Relaxed point defects in Te (P3121)

Each is one defect in a periodic cell, named by the atoms that it adds and removes. Nearby atoms may have rearranged, and its site needn't be the most stable one. Unless it was free, the lattice is the bulk crystal's, which may come from another functional.

One interstitial Cl atom (ClTe54, charge -1), relaxed in r2SCAN+rVV10:
55
Lattice="-13.3977 0 0 -6.6988 -11.6027 0 -6.6988 3.8676 11.8973" pbc="T T T"
Te -9.497 -8.741 0.012
Te -13.693 -8.635 0.043
Te -11.742 -4.949 0.046
Te -2.941 -4.92 0.013
Cl -16.402 -10.062 0.843
Te -12.363 -0.055 1.944
Te -3.274 0.004 1.95
Te -7.726 -7.624 2.013
Te -16.943 -7.411 2.008
Te -14.503 -3.868 1.978
Te -5.528 -3.797 1.963
Te -7.567 -0.381 2.04
Te -11.985 -7.628 2.063
Te -9.947 -3.936 2.078
Te -13.908 -6.706 3.941
Te -16.234 -2.808 3.938
Te -9.373 0.779 3.917
Te -14.022 1.023 3.911
Te -5.021 1.029 3.922
Te -18.597 -6.398 3.974
Te -11.773 -2.863 3.992
Te -7.308 -2.8 3.97
Te -9.489 -6.643 4.061
Te -18.403 -8.7 5.818
Te -16.275 -4.924 5.936
Te -18.471 -1.088 5.942
Te -14.014 -1.067 5.943
Te -22.942 -8.866 5.952
Te -13.923 -8.812 5.958
Te -11.807 -4.925 6.05
Te -9.468 -1.151 5.967
Te -20.804 -4.939 6.071
Te -16.697 -7.699 7.843
Te -12.188 0.065 7.844
Te -21.152 -7.85 7.901
Te -18.89 -3.827 7.919
Te -14.46 -3.849 7.933
Te -16.658 -0.034 7.933
Te -7.688 0.014 7.948
Te -12.189 -7.734 7.965
Te -10.053 -3.875 8.072
Te -18.399 -6.611 9.823
Te -9.536 1.049 9.827
Te -13.987 1.071 9.841
Te -14.002 -6.708 9.867
Te -20.573 -2.764 9.927
Te -16.213 -2.782 9.894
Te -11.906 -2.596 9.856
Te -18.412 0.999 9.897
Te -22.704 -6.944 9.991
Te -11.715 2.838 11.829
Te -12.121 -4.559 11.894
Te -14.034 -1.004 11.896
Te -16.072 2.39 11.889
Te -7.395 2.74 11.867

One interstitial Cl atom (ClTe54, charge +1), relaxed in r2SCAN+rVV10:
55
Lattice="-13.3977 0 0 -6.6988 -11.6027 0 -6.6988 3.8676 11.8973" pbc="T T T"
Te -14.025 -8.798 0.009
Te -9.608 -8.733 0.023
Te -16.225 -4.918 0.01
Te -5.003 -1.036 0.018
Te -11.504 -0.431 1.343
Te -16.651 -7.651 1.993
Te -12.263 -7.716 1.993
Te -7.908 -7.617 2.032
Te -9.957 -3.98 1.963
Te -14.448 -3.863 1.999
Te -5.501 -3.87 1.964
Te -7.576 -0.019 1.986
Te -3.321 0.075 2.028
Cl -19.445 -10.373 2.869
Te -18.431 -6.616 3.93
Te -9.672 -6.497 3.903
Te -16.237 -2.801 3.933
Te -11.706 -2.818 3.89
Te -7.278 -2.831 3.923
Te -9.366 0.993 3.899
Te -14.025 -6.676 3.956
Te -5.172 1.055 3.956
Te -14.649 1.483 4.585
Te -14.06 -8.82 5.95
Te -11.825 -4.858 5.935
Te -7.325 -4.912 5.939
Te -9.46 -1.074 5.923
Te -18.401 -8.7 5.968
Te -16.254 -4.89 5.952
Te -5.135 -1.11 5.953
Te -14.071 -0.916 5.975
Te -9.859 -8.607 6.104
Te -12.127 -0.018 7.848
Te -21.171 -7.705 7.918
Te -16.665 -7.677 7.938
Te -18.928 -3.857 7.931
Te -14.461 -3.839 7.932
Te -16.722 -0.056 7.92
Te -12.319 -7.705 7.983
Te -9.957 -3.878 7.951
Te -7.717 0.003 7.95
Te -22.906 -6.649 9.849
Te -13.892 0.981 9.823
Te -18.49 -6.66 9.863
Te -20.704 -2.82 9.889
Te -16.252 -2.798 9.869
Te -11.739 -2.779 9.895
Te -18.475 0.989 9.86
Te -9.512 1.045 9.882
Te -14.016 -6.688 9.966
Te -15.932 2.634 11.677
Te -11.755 -4.798 11.893
Te -18.521 -1.131 11.894
Te -14.007 -1.086 11.894
Te -20.534 2.752 11.867
